Relaxed structures: Amm2 BaTiO3(010) on Pm-3m RbAu(110)

1 cell of BaTiO3(010) on 1 of RbAu(110), with [100] along [001]; the film is strained by +1.9% and +0.7% in the plane and −0.1% along its normal. The learned potential PET-MAD placed the film on the substrate, for up to three pairs of terminations. DFT then relaxed up to 6 Å on each side of the interface, with the rest of the substrate held and the rest of the film rigid, and the same atoms of each slab alone.

The interface (8 Au, 7 Ba, 21 O, 8 Rb and 7 Ti atoms), relaxed in r2SCAN+rVV10:
51
Lattice="4.0465 0 0 0 5.7226 0 0 0 56" pbc="T T F"
Rb 4.043 2.87 7.487
Au 2.016 0.012 7.669
Au 2.021 2.867 10.34
Rb 4.043 0.004 10.42
Au 2.023 0 13.224
Rb 0 2.861 13.224
Rb 0 0 16.086
Au 2.023 2.861 16.086
Au 2.023 0 18.947
Rb 0 2.861 18.947
Rb 0 0 21.808
Au 2.023 2.861 21.808
Au 2.028 5.659 24.541
Rb 0.003 2.8 24.709
Rb 0.013 5.608 27.365
Au 2.026 2.936 27.738
O 2.047 0.31 29.217
Ba 4.024 1.835 30.353
O 0.047 4.551 30.451
Ti 1.964 4.842 30.493
O 2.048 3.072 31.761
O 2.037 0.279 31.907
O 0.059 1.759 33.213
Ti 1.927 1.899 33.213
Ba 4.022 4.67 33.26
O 2.031 3.169 34.589
O 2.029 0.311 34.691
Ba 4.042 1.83 36.054
O 4.042 4.611 36.053
Ti 2.019 4.784 36.055
O 2.02 0.266 37.451
O 2.018 3.128 37.487
O 4.042 1.75 38.885
Ti 2.019 1.923 38.886
Ba 4.042 4.691 38.885
O 2.018 0.267 40.318
O 2.02 3.127 40.282
Ba 4.042 1.83 41.717
O 4.042 4.611 41.716
Ti 2.019 4.784 41.717
O 2.02 0.266 43.113
O 2.018 3.128 43.149
Ba 0.02 4.653 44.501
O 3.987 1.748 44.565
Ti 2.122 1.897 44.571
O 2.005 0.272 45.85
O 2.005 3.049 46.027
O 4.02 4.508 47.336
Ti 2.049 4.877 47.266
Ba 0.015 1.786 47.482
O 2.015 0.361 48.51

The strained slab of Amm2 BaTiO3(010) alone (7 Ba, 21 O and 7 Ti atoms), relaxed in r2SCAN+rVV10:
35
Lattice="4.0465 0 0 0 5.7226 0 0 0 33.6" pbc="T T F"
O 2.036 0.401 7.189
Ba 4.031 1.802 8.218
O 0.039 4.544 8.361
Ti 1.985 4.904 8.421
O 2.047 3.072 9.644
O 2.038 0.293 9.846
O 0.06 1.779 11.114
Ti 1.927 1.93 11.113
Ba 4.026 4.684 11.179
O 2.033 3.195 12.491
O 2.03 0.333 12.609
Ba 4.044 1.853 13.968
O 4.043 4.634 13.967
Ti 2.021 4.807 13.969
O 2.021 0.289 15.364
O 2.019 3.151 15.4
O 4.043 1.773 16.798
Ti 2.021 1.946 16.8
Ba 4.044 4.714 16.799
O 2.019 0.29 18.232
O 2.021 3.15 18.195
Ba 4.044 1.853 19.63
O 4.043 4.634 19.629
Ti 2.021 4.807 19.631
O 2.021 0.289 21.027
O 2.019 3.151 21.063
Ba 0.022 4.676 22.415
O 3.989 1.771 22.478
Ti 2.123 1.92 22.485
O 2.007 0.294 23.763
O 2.006 3.071 23.94
O 4.022 4.531 25.25
Ti 2.051 4.9 25.18
Ba 0.016 1.809 25.396
O 2.017 0.384 26.424
